Relaxed structures from a DFT study of these cases:
- solid W(C4H6)(C5H5)(allyl) (C4H6 has SMILES C=CC=C); molecular crystal, 4 formula units per primitive cell, hypothetical packing copied from the Mo analogue
- gaseous W(C4H6)(C5H5)(allyl) (C4H6 has SMILES C=CC=C); 4 formula units per primitive cell, hypothetical packing copied from the Mo analogue

They can include metastable forms, forms that only their symmetry keeps from distorting, and reference structures, such as a clean host or a free molecule. Many lattices were held, and may come from another functional.

The crystal (WC12H16), relaxed in rev-vdW-DF2 with the lattice free:
{"group": "P2_1/c", "cell": {"a": 12.229, "b": 7.374, "c": 11.873, "beta": 112.33}, "sites": [["C", "4e", 0.0609, 0.2109, 0.7348], ["C", "4e", 0.075, 0.1939, 0.1353], ["C", "4e", 0.1399, 0.2082, 0.3457], ["C", "4e", 0.1618, 0.0572, 0.1852], ["C", "4e", 0.1627, 0.5696, 0.1154], ["C", "4e", 0.2022, 0.0664, 0.3151], ["C", "4e", 0.251, 0.5709, 0.372], ["C", "4e", 0.2798, 0.6361, 0.1826], ["C", "4e", 0.3236, 0.637, 0.3099], ["C", "4e", 0.3688, 0.2096, 0.6405], ["C", "4e", 0.4084, 0.1926, 0.2538], ["C", "4e", 0.4422, 0.2118, 0.8675], ["H", "4e", 0, 0.1, 0.7275], ["H", "4e", 0.0256, 0.2192, 0.0389], ["H", "4e", 0.0909, 0.6203, 0.1411], ["H", "4e", 0.1374, 0.5548, 0.0169], ["H", "4e", 0.1518, 0.247, 0.4379], ["H", "4e", 0.1599, 0.6217, 0.3423], ["H", "4e", 0.1939, 0.5369, 0.6342], ["H", "4e", 0.2707, 0.5183, 0.879], ["H", "4e", 0.2946, 0.5582, 0.4711], ["H", "4e", 0.3357, 0.2089, 0.0573], ["H", "4e", 0.3409, 0.6667, 0.1377], ["H", "4e", 0.3993, 0.0447, 0.2525], ["H", "4e", 0.4173, 0.6676, 0.3592], ["H", "4e", 0.4174, 0.089, 0.632], ["H", "4e", 0.46, 0.2055, 0.4492], ["H", "4e", 0.4987, 0.0915, 0.8835], ["W", "4e", 0.2508, 0.1562, 0.7458]]}

A free molecule (12 C, 16 H and 1 W atoms), relaxed in rev-vdW-DF2:
29
pbc="F F F"
H -2.431 -1.674 -0.155
H -1.607 -1.57 -1.779
H 1.122 -1.982 -1.74
H 1.832 -2.318 -0.093
H 1.488 2.191 -0.77
H 2.662 0.802 -0.973
H -2.278 1.548 -1.045
H -0.753 2.529 -0.802
H -0.42 -2.7 0.85
H 1.252 -0.125 -2.788
H -1.153 0.238 -2.823
H 0.383 2.666 1.373
H 2.315 0.806 1.828
H -2.025 1.462 1.765
H 1.101 -1.509 2.467
H -1.567 -1.106 2.428
C -1.485 -1.559 -0.693
C 0.978 -1.931 -0.657
C 1.618 1.127 -1.01
C -1.184 1.551 -1.051
C -0.327 -2.177 -0.107
C 0.825 0.587 -2.077
C -0.556 0.795 -2.098
C 0.222 1.628 1.65
C 1.243 0.649 1.899
C -1.049 0.995 1.866
C 0.604 -0.565 2.257
C -0.808 -0.351 2.236
W -0.002 -0.009 0.04

A free molecule (12 C, 16 H and 1 W atoms), relaxed in rev-vdW-DF2:
29
pbc="F F F"
H -1.862 -1.261 1.942
H -0.941 -2.517 0.995
H 1.809 -2.057 0.84
H 2.371 -0.554 1.704
H 0.916 0.381 -2.555
H 2.434 -0.019 -1.618
H -2.458 -0.837 -1.342
H -1.264 0.017 -2.432
H 0.229 -0.391 2.903
H 1.56 -2.323 -1.242
H -0.848 -2.725 -1.107
H -1.796 2.134 -1.409
H 0.842 2.575 -1.558
H -2.415 1.484 1.143
H 1.913 2.208 0.899
H -0.126 1.633 2.605
C -0.932 -1.511 1.422
C 1.521 -1.1 1.284
C 1.356 -0.174 -1.716
C -1.405 -0.636 -1.56
C 0.279 -0.996 1.996
C 0.876 -1.511 -1.502
C -0.497 -1.741 -1.425
C -1.094 2.076 -0.582
C 0.291 2.307 -0.66
C -1.419 1.689 0.761
C 0.869 2.071 0.632
C -0.205 1.744 1.529
W -0.003 0.035 0.054
